Relaxed structures: amorphous SiO2/HfO2 with an oxide layer of 75% Te and 25% Ti

Each slab has the added oxide between SiO2 below and HfO2 above. Learned potentials melted, quenched and relaxed it. DFT then relaxed only its middle, for up to 12 steps.

A slab (Hf24O112Si24Te6Ti2), relaxed in r2SCAN:
168
Lattice="10.5 0 0 0 10.5 0 0 0 30" pbc="T T F"
O 4.412 6.795 5.368
O 7.144 5.593 5.469
O 6.762 8.245 5.507
O 9.366 8.758 5.516
O 7.743 0.365 5.702
O 1.712 7.989 5.698
O 1.966 5.513 5.904
Si 6.051 6.814 5.883
O 9.973 4.476 5.95
Si 2.872 6.86 6.088
Si 7.913 9.271 6.096
O 7.751 3.126 6.247
Si 8.308 4.665 6.273
Si 0.274 8.526 6.336
O 5.55 1.588 6.378
Si 7.18 1.645 6.577
Si 0.908 4.649 6.81
O 0.64 10.018 6.827
O 3.124 0.401 6.928
O 1.903 3.441 7.333
Si 4.538 0.977 7.495
O 5.881 6.712 7.495
O 10.245 7.582 7.536
O 8.402 5.485 7.67
O 3.268 7.054 7.666
O 7.734 9.245 7.745
Si 1.796 0.036 7.798
O 4.245 4.676 7.87
O 7.498 1.3 8.155
O 0.429 5.288 8.242
Si 3.195 3.532 8.345
Si 4.544 6.226 8.253
Si 9.655 6.299 8.321
O 5.365 10.351 8.346
O 4.045 2.17 8.453
O 1.057 1.199 8.693
Si 6.973 10.341 8.704
O 2.264 9.379 8.844
O 9.037 6.787 9.69
O 2.606 4.021 9.768
O 4.67 6.379 9.811
Te 7.002 3.64 10.13
Si 1.238 1.055 10.344
O 7.151 10.253 10.299
Si 2.812 9.221 10.382
O 8.844 4.021 10.531
O 4.343 8.732 10.649
O 10.441 0.175 10.728
O 2.584 0.271 10.837
Si 5.127 7.337 11.027
O 6.753 7.474 10.979
Si 8.344 7.214 11.075
O 1.757 8.154 11.06
O 1.262 2.403 11.207
O 5.968 4.605 11.237
O 6.946 2.147 11.257
Si 1.996 3.866 11.273
O 9.04 8.576 11.476
Si 7.149 0.616 11.707
O 0.646 4.772 11.673
Si 9.527 4.64 11.917
Si 9.747 9.905 11.947
O 8.844 6.104 12.134
O 3.224 4.097 12.282
O 4.662 6.673 12.422
O 8.574 0.394 12.469
O 6.023 0.329 12.828
Te 1.585 8.002 13.004
Ti 4.779 4.955 13.098
O 0.305 9.49 13.113
O 9.013 3.753 13.152
O 3.022 9.09 13.163
O 6.462 4.615 13.785
Si 7.9 4.029 14.386
Te 0.442 1.521 14.458
O 2.235 0.885 14.732
O 3.89 5.184 14.688
Te 6.407 0.114 14.778
O 5.02 9.373 14.811
O 7.594 2.593 15.054
Ti 3.169 9.797 15.098
O 1.958 8.269 15.317
O 8.627 5.089 15.378
O 10.096 0.387 15.657
O 5.434 1.391 15.691
O 0.274 2.87 15.728
O 1.643 5.787 16.311
O 3.014 3.2 16.492
O 10.171 7.364 16.474
Te 3.463 4.97 16.571
Si 1.29 7.43 16.557
O 6.152 4.535 16.781
O 3.376 10.147 16.77
Te 6.795 6.336 16.921
Hf 6.804 2.598 17.055
Hf 9.929 4.835 17.085
O 8.698 3.245 17.348
O 7.807 0.742 17.4
Hf 9.944 1.572 17.442
Hf 3.287 1.431 17.679
O 7.838 8.567 17.923
O 8.319 5.996 17.964
O 1.639 7.986 18.028
O 1.334 1.169 18.122
O 5.063 2.278 18.098
O 0.583 3.554 18.088
O 5.585 6.615 18.31
O 10.172 9.842 18.347
Hf 9.663 7.882 18.404
Si 7.323 10.024 18.441
O 5.726 9.906 18.526
O 0.078 6.029 18.705
O 3.141 5.507 19.174
O 3.215 0.015 19.306
O 7.037 2.782 19.432
O 9.648 2.038 19.475
O 3.072 2.632 19.526
Hf 1.312 9.86 19.517
Hf 1.106 2.783 19.85
O 7.931 10.445 19.885
Hf 1.563 6.391 19.973
Hf 5 2.765 20.098
Hf 4.717 6.395 20.118
Hf 4.702 9.591 20.224
O 3.249 7.915 20.275
O 0.434 8.131 20.375
Hf 8.146 1.75 20.592
O 0.944 0.887 20.75
O 0.942 4.561 20.747
O 5.495 4.591 20.712
O 5.831 7.983 20.735
O 5.611 0.973 20.793
O 9.658 2.738 22.34
O 9.656 6.236 22.34
O 9.656 9.737 22.34
O 4.404 2.739 22.364
O 4.403 6.238 22.363
O 4.403 9.738 22.364
O 1.686 2.731 22.549
O 6.931 2.74 22.547
O 1.685 6.233 22.546
O 6.93 6.238 22.548
O 1.686 9.733 22.549
O 6.928 9.739 22.55
Hf 0.571 0.982 22.828
Hf 5.816 0.989 22.845
Hf 0.571 4.482 22.825
Hf 5.816 4.488 22.846
Hf 0.571 7.983 22.825
Hf 5.816 7.987 22.845
Hf 3.151 2.732 23.947
Hf 8.408 2.737 23.927
Hf 3.15 6.232 23.945
Hf 8.408 6.236 23.927
Hf 3.151 9.732 23.947
Hf 8.407 9.737 23.927
O 4.446 0.986 24.319
O 9.699 0.987 24.295
O 4.447 4.486 24.321
O 9.701 4.484 24.296
O 4.447 7.984 24.32
O 9.7 7.987 24.294
O 2.003 0.982 24.368
O 7.26 0.99 24.362
O 2.003 4.482 24.363
O 7.261 4.489 24.363
O 2.003 7.982 24.363
O 7.261 7.987 24.362

A slab (Hf24O112Si24Te6Ti2), relaxed in r2SCAN:
168
Lattice="10.5 0 0 0 10.5 0 0 0 30" pbc="T T F"
O 4.008 6.889 5.387
O 0.987 2.714 5.525
O 1.86 5.415 5.514
O 1.375 8.033 5.571
O 0.278 0.039 5.718
O 5.607 4.732 5.758
O 6.736 7.254 5.772
O 9.162 8.438 5.925
Si 2.464 6.873 5.984
O 5.872 1.86 6.108
Si 0.933 4.253 6.147
Si 5.41 6.345 6.082
Si 0.179 8.973 6.224
O 9.908 4.815 6.252
Si 1.073 1.298 6.377
O 6.916 9.828 6.371
O 2.594 0.757 6.598
Si 6.163 3.413 6.575
O 7.766 3.491 6.593
Si 7.649 8.38 6.563
Si 6.219 0.589 7.105
Si 8.824 4.387 7.393
O 2.664 7.051 7.604
O 1.383 4.031 7.676
O 5.21 6.527 7.68
O 4.829 0.07 7.801
O 0.377 8.959 7.823
O 0.527 1.597 7.907
Si 3.307 0.58 8.053
O 5.564 3.476 8.076
O 8.032 5.595 8.073
O 7.292 1.156 8.217
O 7.77 8.082 8.173
Si 3.836 6.4 8.531
O 9.531 3.603 8.633
O 3.392 2.081 8.676
Si 0.557 3.048 8.655
O 3.46 4.846 8.654
Si 4.21 3.451 8.939
O 2.446 10.055 9.015
Si 7.88 6.783 9.112
Si 1.096 9.178 9.249
Si 7.607 1.103 9.79
O 4.006 7.123 9.955
O 1.29 7.757 9.98
O 9.181 6.711 10.143
O 1.143 3.037 10.185
O 9.112 1.59 10.289
O 6.783 6.424 10.27
O 0.214 9.984 10.339
O 7.927 10.056 10.299
O 4.633 3.609 10.456
O 6.522 1.841 10.72
Si 9.367 0.081 10.921
O 1.171 5.417 11.128
O 7.59 4.183 11.407
Si 1.198 7.014 11.416
Si 1.36 3.888 11.56
Si 4.102 7.158 11.573
Te 8.146 6.149 11.705
Si 4.372 4.111 11.94
Si 6.857 2.876 11.963
O 4.588 5.705 12.144
O 7.635 7.987 12.099
O 5.019 8.367 12.119
O 2.603 7.393 12.167
O 2.839 3.662 12.251
O 10.492 7.354 12.435
O 9.356 0.055 12.543
O 5.481 3.296 12.776
O 0.457 3.439 12.857
Si 6.408 8.574 12.948
O 7.729 2.069 13.049
O 6.774 10.127 13.272
Si 8.096 0.561 13.489
Te 1.323 2.295 14.229
O 6.251 7.74 14.339
Te 0.251 8.08 14.373
O 8.903 8.284 14.534
O 8.615 0.664 14.996
O 0.501 6.309 15.059
O 2.461 3.224 15.39
O 0.023 2.649 15.547
Ti 7.448 8.004 15.731
O 1.632 0.722 16.139
O 4.253 0.133 16.411
O 8.212 3.656 16.39
O 0.489 8.496 16.375
Te 2.534 9.616 16.407
O 7.011 9.525 16.461
Hf 8.77 1.844 16.561
Te 4.597 5.691 16.658
O 8.65 6.84 16.71
O 5.687 4.229 16.789
O 6.194 6.724 16.811
Hf 0.202 6.518 17.091
Hf 1.489 2.62 17.281
Hf 7.642 5.192 17.409
Ti 5.707 10.498 17.468
O 1.536 4.557 17.792
O 7.326 1.232 17.867
O 10.204 1.94 18.023
O 2.325 9.634 18.225
O 1.674 7.053 18.285
O 9.582 5.273 18.415
O 5.331 9.049 18.395
O 4.21 5.723 18.504
O 5.086 1.341 18.9
O 2.091 1.878 19.064
O 10.109 8.465 19.163
O 7.121 4.928 19.296
Hf 2.143 5.479 19.577
Hf 1.632 8.635 19.824
Hf 7.064 1.502 19.907
O 8.755 0.367 20.056
Hf 10.362 1.625 20.081
Hf 3.716 1.647 20.243
O 8.603 2.884 20.186
O 3.465 3.979 20.175
Hf 5.285 4.999 20.198
O 3.221 7.397 20.209
Hf 9.207 4.828 20.315
Hf 4.783 8.682 20.267
Te 8.713 8.576 20.374
O 3.376 10.159 20.493
O 0.528 3.62 20.603
O 5.911 3.114 20.75
O 0.873 6.632 20.709
O 8.601 6.742 20.721
O 5.809 6.899 20.745
O 0.764 10.37 20.732
O 6.157 10.319 20.772
O 9.924 1.592 22.339
O 9.928 5.094 22.336
O 9.924 8.602 22.337
O 4.674 1.588 22.351
O 4.674 5.088 22.351
O 4.67 8.595 22.351
O 1.956 1.593 22.542
O 7.202 1.59 22.545
O 1.956 5.09 22.538
O 7.202 5.093 22.537
O 1.953 8.594 22.544
O 7.2 8.593 22.538
Hf 0.841 3.341 22.822
Hf 6.088 3.341 22.831
Hf 0.843 6.842 22.82
Hf 6.087 6.842 22.831
Hf 0.839 10.345 22.824
Hf 6.085 10.341 22.834
Hf 3.425 1.589 23.937
Hf 8.679 1.591 23.927
Hf 3.424 5.087 23.935
Hf 8.678 5.093 23.921
Hf 3.423 8.591 23.937
Hf 8.677 8.593 23.923
O 4.722 3.337 24.307
O 9.972 3.343 24.293
O 4.722 6.84 24.307
O 9.975 6.845 24.29
O 4.721 10.341 24.312
O 9.973 10.345 24.3
O 2.277 3.342 24.358
O 7.532 3.345 24.352
O 2.28 6.839 24.353
O 7.534 6.844 24.351
O 2.278 10.343 24.358
O 7.532 10.34 24.356

A slab (Hf24O112Si24Te6Ti2), relaxed in r2SCAN:
168
Lattice="10.5 0 0 0 10.5 0 0 0 30" pbc="T T F"
O 7.545 0.778 5.3
O 10.329 0.141 5.416
O 1.851 8.677 5.528
O 4.796 1.503 5.644
O 2.401 5.958 5.746
O 2.276 0.732 5.794
O 6.737 3.185 5.812
Si 8.825 0.057 6.028
O 4.416 7.71 6.029
O 8.548 8.969 6.023
Si 6.364 1.635 6.057
Si 1.202 10.078 6.121
O 6.147 5.694 6.224
Si 2.773 7.508 6.181
O 2.776 3.269 6.304
Si 3.366 1.736 6.411
Si 2.027 4.667 6.714
O 0.393 4.509 6.76
Si 6.69 4.343 6.924
O 9.346 6.672 6.964
Si 5.548 6.995 6.985
Si 8.456 7.984 7.289
O 8.212 4.478 7.467
O 6.854 7.806 7.497
O 8.913 0.657 7.56
O 6.475 1.238 7.639
Si 9.656 5.201 7.575
O 0.888 9.844 7.712
O 2.497 7.604 7.781
O 3.584 1.217 7.926
O 5.593 3.934 8.067
O 2.55 5.073 8.202
O 4.798 6.534 8.346
Si 7.773 1.135 8.623
O 9.142 8.653 8.594
Si 3.217 6.475 8.692
Si 0.05 9.358 9.014
O 10.115 5.268 9.123
Si 4.191 0.87 9.38
O 8.185 2.455 9.459
O 4.945 9.963 9.544
Si 5.285 3.653 9.625
O 7.482 0.006 9.705
O 5.212 2.05 9.872
O 0.826 8.255 9.931
O 10.303 0.104 10.047
O 3.882 4.154 10.247
O 3.116 6.777 10.27
Si 6.34 9.51 10.331
O 2.913 0.85 10.396
O 6.562 4.316 10.38
O 6.629 8.031 10.562
Si 10.344 4.968 10.677
Si 7.796 3.349 10.755
O 1.268 4.226 10.905
O 9.139 4.062 11.264
Si 2.792 4.073 11.445
O 10.281 6.354 11.506
Si 0.499 7.792 11.451
Si 10.263 0.02 11.665
Si 3.208 6.871 11.879
O 6.184 10.348 11.875
Si 2.622 1.101 11.957
O 7.117 2.569 12.028
O 10.14 8.976 12.142
O 1.066 0.76 12.269
O 8.987 0.781 12.3
O 2.897 2.683 12.281
O 1.853 7.659 12.329
O 3.128 5.33 12.428
O 4.353 7.711 12.626
O 3.522 0.184 12.946
Te 7.233 0.948 12.943
Ti 4.299 9.183 13.706
O 6.009 9.529 14.408
O 5.389 5.4 14.989
Te 1.294 5.554 15.062
O 7.622 7.508 15.168
O 3.568 8.895 15.267
O 8.461 2.459 15.542
O 0.939 2.463 15.622
Te 7.121 5.661 15.585
O 8.28 10.107 15.603
Te 2.403 1.319 15.652
O 1.334 7.263 15.751
O 2.787 4.822 15.936
Te 6.769 9.015 16.054
O 10.401 4.944 16.173
Si 8.045 1.116 16.301
O 1.508 10.397 16.489
O 6.471 0.902 16.729
Hf 10.02 3.089 16.979
Hf 4.449 5.268 17.018
Hf 2.36 8.576 17.024
O 6.361 6.242 17.193
O 3.278 1.739 17.251
O 5.583 3.557 17.351
O 9.119 1.208 17.515
O 3.499 6.966 17.646
Ti 5.613 1.981 18.102
O 8.826 4.176 18.348
O 0.795 2.603 18.464
O 1.135 7.89 18.505
O 3.36 9.685 18.528
Te 9.242 6.21 18.702
O 3.651 4.702 18.803
O 7.693 9.479 18.859
Hf 2.215 1.008 19.073
O 0.502 5.332 19.093
O 0.385 0.015 19.152
O 7.076 2.079 19.215
Hf 2.308 6.248 19.279
Hf 8.845 0.618 19.459
O 4.35 1.823 19.466
O 7.607 6.017 19.679
O 5.464 7.583 20.001
O 9.509 7.545 20.122
Hf 7.699 3.859 20.273
Hf 0.464 3.545 20.369
Hf 7.275 8.316 20.407
Hf 0.631 8.879 20.353
Hf 4.138 8.977 20.385
O 9.304 2.319 20.457
Hf 3.909 3.536 20.469
O 2.153 2.34 20.582
O 2.482 7.629 20.634
O 5.782 4.286 20.814
O 2.329 10.181 20.84
O 2.28 4.845 20.893
O 5.866 9.921 20.92
O 9.39 4.77 20.974
O 9.284 9.893 20.967
O 0.56 3.567 22.543
O 4.061 3.567 22.541
O 7.564 3.569 22.539
O 0.553 8.818 22.536
O 4.062 8.817 22.536
O 7.572 8.819 22.536
O 0.56 0.846 22.73
O 4.062 0.842 22.732
O 7.563 0.845 22.727
O 0.559 6.093 22.732
O 4.06 6.092 22.733
O 7.561 6.095 22.728
Hf 2.308 4.978 23.026
Hf 5.811 4.979 23.023
Hf 9.309 4.976 23.023
Hf 2.309 10.231 23.019
Hf 5.814 10.23 23.017
Hf 9.312 10.226 23.021
Hf 0.56 2.312 24.125
Hf 4.062 2.314 24.122
Hf 7.563 2.312 24.121
Hf 0.558 7.565 24.12
Hf 4.061 7.564 24.119
Hf 7.563 7.564 24.119
O 2.311 1.165 24.547
O 5.812 1.165 24.546
O 9.311 1.161 24.548
O 2.311 3.607 24.498
O 5.813 3.606 24.494
O 9.307 3.604 24.497
O 2.309 6.418 24.548
O 5.811 6.417 24.546
O 9.308 6.413 24.548
O 2.307 8.858 24.487
O 5.814 8.857 24.487
O 9.312 8.856 24.499

A slab (Hf24O112Si24Te6Ti2), relaxed in r2SCAN:
168
Lattice="10.5 0 0 0 10.5 0 0 0 30" pbc="T T F"
O 3.939 5.173 5.429
O 6.318 6.711 5.406
O 8.316 8.392 5.585
O 9.181 1.003 5.726
O 1.421 1.264 5.66
O 1.202 4.577 5.725
O 3.978 0.631 5.861
O 8.992 4.563 5.923
O 10.44 6.802 5.932
O 5.67 9.144 5.893
O 0.269 9.429 5.861
O 6.534 1.057 6.085
Si 5.37 5.598 6.098
Si 0.126 0.5 6.244
Si 6.825 8.054 6.168
O 6.305 4.277 6.254
Si 2.709 4.539 6.317
Si 9.786 8.22 6.291
Si 10.389 5.257 6.405
Si 5.329 0.082 6.535
Si 2.78 1.459 6.529
O 3.137 3.019 6.614
Si 7.97 1.132 6.808
Si 7.769 4.099 6.913
O 8.038 2.604 7.443
O 4.993 6.322 7.499
O 2.613 5.385 7.701
O 7.034 8.044 7.797
O 0.086 0.824 7.856
O 9.595 8.329 7.907
O 8.042 10.459 7.92
O 2.591 0.856 8.03
O 10.423 5.112 8.04
O 5.168 0.045 8.158
O 7.86 4.992 8.262
Si 3.793 6.082 8.542
Si 8.206 8.943 8.485
Si 1.27 0.757 8.957
Si 9.235 4.966 9.132
O 3.452 7.467 9.323
Si 5.015 0.628 9.666
O 4.018 4.831 9.704
O 1.029 2.095 9.812
O 4.282 2.091 9.833
O 1.349 9.967 9.863
O 9.382 3.617 9.959
O 8.383 8.893 10.076
O 9.119 6.124 10.24
O 6.468 0.846 10.341
O 9.122 1.127 10.449
O 4.253 9.896 10.397
Si 10.136 2.377 10.581
Si 4.021 3.489 10.659
Si 3.752 8.373 10.667
Si 7.736 0.969 11.317
O 4.85 7.548 11.477
Si 1.445 9.836 11.486
O 2.456 8.576 11.645
Si 8.947 9.041 11.611
O 2.736 3.239 11.684
O 5.257 3.687 11.739
O 6.926 6.064 11.82
Si 8.546 6.157 11.765
O 10.445 9.544 11.937
O 0.132 2.617 12.113
O 1.995 0.705 12.164
O 7.904 10.126 12.206
O 7.724 2.234 12.291
O 8.92 7.614 12.324
Si 1.703 2.278 12.569
O 9.19 4.956 12.613
Si 5.783 6.899 12.604
Ti 8.53 3.449 13.397
O 4.849 5.834 13.487
Te 5.042 3.964 13.643
O 6.286 8.019 13.619
O 1.775 2.53 14.142
O 6.845 3.961 14.054
O 9.487 2.909 14.751
O 8.233 6.528 14.775
O 8.751 9.401 14.888
O 0.843 0.112 15.078
Ti 7.452 8.12 15.112
O 0.327 7.587 15.534
Te 4.163 9.117 15.497
Hf 0.514 2.022 15.752
O 5.931 8.889 16.09
Te 10.296 9.355 16.053
O 5.155 3.716 16.182
Hf 9.489 6.148 16.247
O 3.792 0.293 16.32
O 0.578 4.554 16.617
Te 5.887 2.149 16.735
O 3.321 8.011 16.696
O 8.29 4.689 16.818
O 9.576 1.027 16.914
O 8.304 7.711 16.952
O 1.881 2.224 17.291
Te 2.176 4.689 17.629
O 7.278 2.491 18.04
Hf 2.991 0.74 18.208
O 4.728 1.983 18.276
O 1.653 6.429 18.329
O 1.834 9.607 18.382
O 9.526 6.206 18.612
O 4.336 6.325 18.616
O 7.26 9.813 18.621
Hf 8.65 0.877 18.725
Hf 8.501 4.336 18.669
Hf 3.191 7.944 18.807
O 9.743 9.615 18.85
O 4.377 9.692 18.773
O 9.677 2.7 18.861
Hf 8.398 8.088 18.933
O 1.61 4.193 19.407
O 6.978 4.97 19.669
O 1.79 1.089 19.961
Hf 0.446 6.274 20.133
O 6.825 7.804 20.098
Hf 5.813 9.64 20.121
Hf 5.453 6.103 20.19
Hf 0.731 9.741 20.16
O 6.99 1.034 20.35
Te 5.7 2.497 20.256
Hf 0.533 2.657 20.272
O 1.713 7.93 20.34
O 9.791 0.92 20.641
O 9.672 7.84 20.641
O 4.469 1.075 20.683
O 9.853 4.51 20.681
O 4.393 7.988 20.675
O 4.438 4.417 20.763
O 0.386 2.692 22.323
O 5.637 2.693 22.326
O 0.387 6.202 22.321
O 5.637 6.198 22.325
O 0.388 9.699 22.323
O 5.637 9.699 22.325
O 3.109 2.702 22.519
O 8.359 2.703 22.519
O 3.11 6.202 22.52
O 8.358 6.202 22.517
O 3.109 9.701 22.518
O 8.361 9.7 22.518
Hf 4.225 0.952 22.808
Hf 9.475 0.952 22.806
Hf 4.224 4.452 22.812
Hf 9.472 4.453 22.808
Hf 4.224 7.953 22.809
Hf 9.475 7.952 22.806
Hf 1.639 2.699 23.908
Hf 6.889 2.699 23.91
Hf 1.638 6.201 23.907
Hf 6.889 6.201 23.91
Hf 1.639 9.7 23.907
Hf 6.891 9.7 23.909
O 0.345 0.951 24.279
O 2.786 0.951 24.332
O 5.596 0.952 24.281
O 8.037 0.951 24.332
O 0.346 4.453 24.277
O 2.786 4.451 24.335
O 5.596 4.451 24.283
O 8.037 4.453 24.335
O 8.038 7.949 24.334
O 0.345 7.953 24.279
O 2.786 7.951 24.333
O 5.596 7.955 24.281

A slab (Hf24O112Si24Te6Ti2), relaxed in r2SCAN:
168
Lattice="10.5 0 0 0 10.5 0 0 0 30" pbc="T T F"
O 1.486 5.811 5.273
O 2.027 2.975 5.529
O 1.448 0.438 5.567
O 0.643 8.482 5.63
O 9.312 0.175 5.948
O 3.98 1.221 5.944
O 10.128 4.132 6.026
Si 1.259 4.335 5.986
O 6.756 0.891 6.11
Si 1.515 7.2 6.182
O 5.111 9.277 6.191
Si 0.287 9.986 6.189
Si 2.407 1.551 6.263
O 3.102 7.544 6.396
Si 5.26 0.381 6.515
Si 8.188 0.898 6.922
Si 4.492 8.036 7.074
O 8.543 2.497 7.249
O 7.865 5.227 7.203
Si 9.067 4.085 7.281
O 5.612 6.841 7.269
O 1.867 4.511 7.489
O 0.76 6.857 7.588
O 0.387 9.993 7.812
O 2.063 1.444 7.893
O 5.217 0.581 8.116
Si 6.961 6.324 8.068
O 8.077 10.421 8.267
Si 0.943 5.465 8.409
O 10.018 4.666 8.532
O 7.754 7.709 8.501
O 4.125 8.691 8.531
Si 0.948 0.635 8.813
Si 4.861 9.972 9.224
Si 7.749 9.166 9.273
O 6.581 5.465 9.415
O 10.163 1.507 9.455
O 7.927 3.147 9.727
O 1.773 5.781 9.746
O 6.253 9.376 9.831
O 1.747 0.025 10.035
O 4.193 0.239 10.421
Si 6.898 4.223 10.429
Si 9.088 2.238 10.477
O 8.712 9.143 10.61
O 10.098 6.229 10.839
O 5.477 3.609 10.969
Si 1.177 6.587 11.017
O 1.511 8.161 10.969
Si 1.581 9.701 11.4
O 8.133 1.318 11.463
O 9.993 3.156 11.463
O 7.674 4.681 11.764
Si 4.115 0.417 12.005
O 0.189 10.223 12.031
Te 8.568 6.439 12.064
Si 9.349 9.331 12.125
O 3.818 1.976 12.294
O 2.015 6.06 12.287
Si 4.858 3.219 12.429
O 2.819 10.019 12.425
O 5.561 0.041 12.655
O 9.755 7.902 12.768
Si 10.218 3.749 12.931
Ti 7.116 0.936 12.968
O 3.928 4.395 13.09
O 1.331 3.672 13.182
O 9.739 5.31 13.19
O 6.12 2.658 13.339
Si 2.392 4.901 13.318
O 8.38 9.96 13.29
O 9.44 2.917 14.082
O 7.583 6.537 14.071
O 2.084 5.55 14.79
O 0.439 9.78 14.842
O 7.405 0.979 14.854
O 4.47 1.626 15.398
Te 8.813 6.293 15.428
Hf 8.964 10.147 15.475
Hf 6.261 2.486 15.636
O 5.799 4.486 15.552
Si 9.648 2.802 15.716
O 9.29 8.027 15.719
Te 2.653 1.654 15.774
Te 1.634 8.804 15.851
O 9.983 1.277 16.017
O 2.997 10.118 15.978
O 0.344 3.864 16.102
Si 1.779 4.67 16.141
O 2.997 3.619 16.159
O 8.25 3.183 16.461
Te 5.539 5.807 16.785
O 7.419 6.268 16.917
O 8.002 9.815 17.178
O 1.785 5.704 17.38
O 6.13 2.172 17.513
O 0.996 9.152 17.582
O 2.26 1.744 17.671
O 5.876 4.928 18.431
Hf 7.704 2.46 18.622
O 9.417 1.342 18.706
O 3.887 7.389 18.845
O 6.472 7.753 18.901
O 8.683 4.308 19.042
O 9.019 7.554 18.984
Hf 7.752 9.334 19.042
Te 2.645 9.483 19.094
O 4.088 0.9 19.202
O 3.297 4.085 19.172
Hf 2.476 6.023 19.228
Hf 7.605 6.058 19.276
Ti 2.682 2.215 19.378
O 7.128 0.698 19.476
O 1.56 8.037 19.854
O 1.606 0.351 19.951
O 0.963 2.765 20.183
O 6.287 2.845 20.265
O 0.772 5.744 20.254
Hf 10.212 0.967 20.386
Hf 10.042 4.163 20.548
Hf 4.908 4.261 20.502
Hf 10.239 7.591 20.529
Hf 5.094 7.728 20.497
Hf 5.455 0.873 20.586
O 6.216 5.933 20.747
O 6.225 9.407 20.749
O 9.299 9.526 20.7
O 3.636 9.303 20.897
O 3.639 5.983 21.01
O 8.887 6.003 21.022
O 3.796 2.501 21.064
O 8.961 2.484 21.059
O 10.107 0.743 22.64
O 4.864 4.236 22.649
O 10.108 4.24 22.643
O 10.111 7.737 22.644
O 4.86 0.733 22.651
O 4.864 7.728 22.654
O 2.333 0.728 22.835
O 7.579 0.743 22.843
O 2.333 4.228 22.837
O 7.581 4.245 22.848
O 2.337 7.727 22.842
O 7.582 7.74 22.847
Hf 3.449 2.48 23.129
Hf 8.695 2.493 23.128
Hf 3.451 5.976 23.132
Hf 8.697 5.992 23.132
Hf 3.45 9.479 23.134
Hf 8.694 9.492 23.127
Hf 0.859 0.731 24.224
Hf 6.111 0.738 24.237
Hf 0.861 4.228 24.227
Hf 6.11 4.238 24.239
Hf 0.862 7.729 24.228
Hf 6.112 7.735 24.241
O 4.817 2.488 24.606
O 10.067 2.488 24.6
O 4.814 5.98 24.614
O 10.065 5.986 24.605
O 4.813 9.485 24.613
O 10.064 9.492 24.598
O 2.009 2.477 24.65
O 7.259 2.489 24.659
O 2.006 5.976 24.651
O 7.259 5.992 24.665
O 2.005 9.478 24.651
O 7.256 9.489 24.656
